Relaxed structures: Fm-3m Al(111) on Cmcm Hf3AlN(001)

8 cells of Al(111) on 3 of Hf3AlN(001), with [21-3] along [310]; the film is strained by +1.5% and +0.7% in the plane and −0.6% along its normal. The learned potential PET-MAD placed the film on the substrate, for up to three pairs of terminations. DFT then relaxed up to 6 Å on each side of the interface, with the rest of the substrate held and the rest of the film rigid, and the same atoms of each slab alone.

The interface (Al57Hf27N9), relaxed in r2SCAN+rVV10:
93
Lattice="4.9422 5.6627 0 -4.9422 5.6627 0 0 0 38.4" pbc="T T F"
Al 0.002 2.787 6.546
Al -1.646 8.45 6.546
Al 1.649 8.45 6.546
Hf -1.649 5.165 6.787
Hf 1.646 5.165 6.787
Hf -0.001 10.828 6.787
Hf -3.296 7.123 8.511
Hf -0.001 7.123 8.511
Hf 3.294 7.123 8.511
N -1.648 5.649 8.915
N 1.647 5.649 8.915
N -0.001 11.312 8.915
Hf -3.296 4.194 9.25
Hf -0.001 4.194 9.25
Hf 3.294 4.194 9.25
Hf 0.001 0.471 11.087
Al -1.646 2.783 11.097
Al 1.649 2.783 11.097
Hf -1.647 6.134 11.087
Hf 1.648 6.134 11.087
Al 0.001 8.445 11.097
Hf -3.295 4.207 12.923
Hf 0 4.207 12.923
Hf 3.295 4.207 12.923
N 0 0 13.295
N -1.647 5.663 13.295
N 1.647 5.663 13.295
Hf -3.302 7.139 13.707
Hf 0.007 7.139 13.705
Hf 3.296 7.121 13.653
Hf -1.653 5.208 15.503
Hf 1.653 5.152 15.489
Al -1.645 8.525 15.548
Hf 0.001 10.815 15.489
Al -0.07 2.832 15.557
Al 1.718 8.491 15.561
Hf -3.324 7.097 17.379
Hf 0.032 7.09 17.365
N 1.649 5.615 17.626
N 0.001 11.293 17.605
N -1.644 5.697 17.742
Hf 3.295 7.139 17.685
Hf -3.294 4.205 18.078
Hf -0.01 4.206 18.071
Hf 3.311 4.25 18.142
Al -1.673 6.168 19.793
Al 0.776 2.103 20.14
Al 0.714 7.797 20.143
Al -1.69 3.331 20.327
Al 3.243 6.178 20.503
Al -4.216 4.923 20.597
Al 0.811 4.889 20.614
Al -1.752 8.943 20.709
Al -0.853 2.008 22.638
Al -0.945 4.841 22.677
Al -3.292 6.314 22.668
Al 1.626 6.274 22.718
Al -0.782 7.585 22.671
Al 1.606 9.062 22.67
Al 1.565 3.392 22.758
Al 4.086 4.84 22.792
Al -0.029 0.584 24.965
Al -0.029 3.415 24.965
Al -2.5 4.831 24.965
Al 2.442 4.831 24.965
Al -0.029 6.247 24.965
Al -2.5 7.662 24.965
Al 2.442 7.662 24.965
Al -0.029 9.078 24.965
Al 0.795 2 27.247
Al -1.676 3.415 27.247
Al -4.147 4.831 27.247
Al 0.795 4.831 27.247
Al -1.676 6.247 27.247
Al 3.266 6.247 27.247
Al 0.795 7.662 27.247
Al -1.676 9.078 27.247
Al -0.846 1.998 29.525
Al 1.625 3.414 29.525
Al -0.846 4.83 29.525
Al 4.096 4.83 29.525
Al -3.317 6.245 29.525
Al 1.625 6.245 29.525
Al -0.846 7.661 29.525
Al 1.625 9.077 29.525
Al -0.024 0.587 31.829
Al -0.024 3.418 31.829
Al -2.495 4.834 31.829
Al 2.447 4.834 31.829
Al -0.024 6.25 31.829
Al -2.495 7.665 31.829
Al 2.447 7.665 31.829
Al -0.024 9.081 31.829

The strained slab of Fm-3m Al(111) alone (Al48), relaxed in r2SCAN+rVV10:
48
Lattice="4.9422 5.6627 0 -4.9422 5.6627 0 0 0 25.6" pbc="T T F"
Al 0.785 1.988 7.15
Al -1.687 3.404 7.15
Al -4.158 4.82 7.15
Al 0.785 4.82 7.15
Al -1.686 6.235 7.15
Al 3.256 6.235 7.15
Al 0.785 7.651 7.15
Al -1.687 9.067 7.15
Al -0.844 1.989 9.409
Al 1.628 3.405 9.409
Al -0.844 4.82 9.409
Al 4.099 4.82 9.409
Al -3.315 6.236 9.409
Al 1.628 6.236 9.409
Al -0.844 7.652 9.409
Al 1.628 9.067 9.409
Al -0.03 0.574 11.659
Al -0.03 3.406 11.659
Al -2.501 4.821 11.659
Al 2.442 4.821 11.659
Al -0.03 6.237 11.659
Al -2.501 7.653 11.659
Al 2.442 7.653 11.659
Al -0.03 9.068 11.659
Al 0.794 1.99 13.94
Al -1.677 3.406 13.94
Al -4.148 4.821 13.94
Al 0.794 4.821 13.94
Al -1.677 6.237 13.94
Al 3.265 6.237 13.94
Al 0.794 7.653 13.94
Al -1.677 9.068 13.94
Al -0.847 1.989 16.218
Al 1.624 3.404 16.218
Al -0.847 4.82 16.218
Al 4.095 4.82 16.218
Al -3.318 6.236 16.218
Al 1.624 6.236 16.218
Al -0.847 7.651 16.218
Al 1.624 9.067 16.218
Al -0.025 0.577 18.523
Al -0.025 3.408 18.523
Al -2.496 4.824 18.523
Al 2.446 4.824 18.523
Al -0.025 6.24 18.523
Al -2.496 7.655 18.523
Al 2.446 7.655 18.523
Al -0.025 9.071 18.523

The interface (Al57Hf27N9), relaxed in r2SCAN+rVV10:
93
Lattice="4.9422 5.6627 0 -4.9422 5.6627 0 0 0 38.4" pbc="T T F"
Hf -3.292 4.183 6.657
Hf 0.003 4.183 6.657
Hf 3.297 4.183 6.657
N -1.65 5.598 6.816
N 1.645 5.598 6.816
N -0.002 11.261 6.816
Hf -3.297 7.094 7.263
Hf -0.003 7.094 7.263
Hf 3.292 7.094 7.263
Al 0.007 2.844 9.126
Hf -1.645 5.199 9.146
Hf 1.65 5.199 9.146
Al -1.641 8.507 9.126
Al 1.654 8.507 9.126
Hf 0.002 10.862 9.146
Hf -3.295 7.125 10.997
Hf -0.001 7.125 10.997
Hf 3.294 7.125 10.997
N 0 0 11.348
N -1.647 5.663 11.348
N 1.647 5.663 11.348
Hf -3.295 4.207 11.719
Hf 0 4.207 11.719
Hf 3.295 4.207 11.719
Hf 0.002 0.481 13.568
Al -1.633 2.812 13.577
Al 1.651 2.81 13.577
Hf -1.648 6.138 13.564
Hf 1.647 6.16 13.578
Al -0.017 8.477 13.574
Hf -3.294 4.185 15.448
Hf 0.017 4.214 15.471
Hf 3.279 4.23 15.466
N -1.637 5.659 15.752
N 1.65 5.683 15.78
N 4.933 5.658 15.757
Hf -3.292 7.115 16.111
Hf -0.033 7.16 16.126
Hf 3.33 7.181 16.154
Hf -1.715 5.09 17.939
Hf 0.053 10.793 17.948
Al 0.185 2.862 18.041
Hf 1.667 5.425 18.035
Al -1.771 8.499 18.018
Al 1.593 8.386 18.121
Al -3.288 6.975 19.935
Al -0.995 2.976 20.36
Al 1.577 4.033 20.446
Al -3.33 4.35 20.364
Al -0.679 5.757 20.42
Al 3.913 5.78 20.437
Al -0.744 8.638 20.396
Al 1.61 7.118 20.497
Al -0.011 1.492 22.589
Al 2.46 2.865 22.627
Al -0.041 4.294 22.639
Al -2.531 5.761 22.592
Al -2.514 2.924 22.662
Al 2.433 5.707 22.704
Al -0.039 7.152 22.674
Al -0.043 10.006 22.658
Al 0.794 2.9 24.911
Al -1.677 4.315 24.911
Al 3.265 4.315 24.911
Al -4.148 5.731 24.911
Al 0.794 5.731 24.911
Al -1.677 7.147 24.911
Al 3.265 7.147 24.911
Al 0.794 8.562 24.911
Al -0.853 2.9 27.193
Al -3.325 4.315 27.193
Al 1.618 4.315 27.193
Al -0.853 5.731 27.193
Al 4.089 5.731 27.193
Al -3.325 7.147 27.193
Al 1.618 7.147 27.193
Al -0.853 8.562 27.193
Al -0.024 1.483 29.471
Al -2.495 2.898 29.471
Al 2.448 2.898 29.471
Al -0.024 4.314 29.471
Al -2.495 5.73 29.471
Al 2.448 5.73 29.471
Al -0.023 7.145 29.471
Al -0.024 9.977 29.471
Al 0.799 2.902 31.775
Al -1.672 4.318 31.775
Al 3.27 4.318 31.775
Al -4.143 5.734 31.775
Al 0.799 5.734 31.775
Al -1.672 7.149 31.775
Al 3.27 7.149 31.775
Al 0.799 8.565 31.775
